Crystal record: La3Al2In4 (C2/m)

La3Al2In4 was modelled from Sr3Al2Sn4 (C2/m; itself a constructed crystal) by replacing Sn by In, then replacing Sr by La.

Method
Structure relaxed by PBEsol in a DFT program. Relaxed separately: the hybrid HSE06 and the machine-learned potential PET-OMAD-S.

Computing times, on virtual CPUs of a shared Intel Xeon server
Method | k-points | One run
PBEsol | 8×8×4 | 98 s on 1 CPU
r2SCAN | 8×8×4 | 1.9 min on 1 CPU
HSEsol | 8×8×4 | 91 s on 8 CPUs
HSE06 | 8×8×4 | 92 s on 8 CPUs
PET-OMAD-S | n/a | under 1 s on 1 CPU
One run is the wall time to compute the 9-atom cell from scratch, at fixed geometry with those k-points, plus any analysis of its bands, orbitals and charges, which differs between methods.

HSE06 tends to make a metal's bands too wide and its moments too large, so a GGA is often nearer to measurement. The density of states is a broadened average over interpolated bands, and can be 20% or more from the value at the Fermi level itself.

Structure
data_La3Al2In4
_symmetry_space_group_name_H-M 'C2/m'
_symmetry_Int_Tables_number 12
_cell_length_a 11.39
_cell_length_b 4.836
_cell_length_c 9.188
_cell_angle_alpha 90
_cell_angle_beta 113.19
_cell_angle_gamma 90
loop_
_atom_site_label
_atom_site_fract_x
_atom_site_fract_y
_atom_site_fract_z
Al1 0.6058 0 0.2757
La1 0 0 0
La2 0.3335 0 0.3331
In1 0.0695 0 0.3987
In2 0.7027 0 0.0426

Stability
At 0 K, PBEsol finds no imaginary vibration at the zone centre, though PET-OMAD-S finds a vibration that is very soft or unstable.

Properties
Property | Method and value
Formation energy (eV/atom) | PBEsol gives −0.514, HSE06 gives −0.611, PET-OMAD-S gives −0.444
Volume per atom (Å³) | PBEsol gives 25.84, HSE06 gives 26.80, PET-OMAD-S gives 25.95
Bulk modulus (GPa) | PET-OMAD-S gives 52
Density of states at E_F (states/eV per atom) | PBEsol gives 0.48, HSE06 gives 0.34
Shear modulus (GPa) | PET-OMAD-S gives 22
Debye temperature from elasticity (K) | PET-OMAD-S gives 207

It has no band gap in PBEsol, and the states at the Fermi level are mainly La d and In p. It has none in HSEsol or HSE06 either.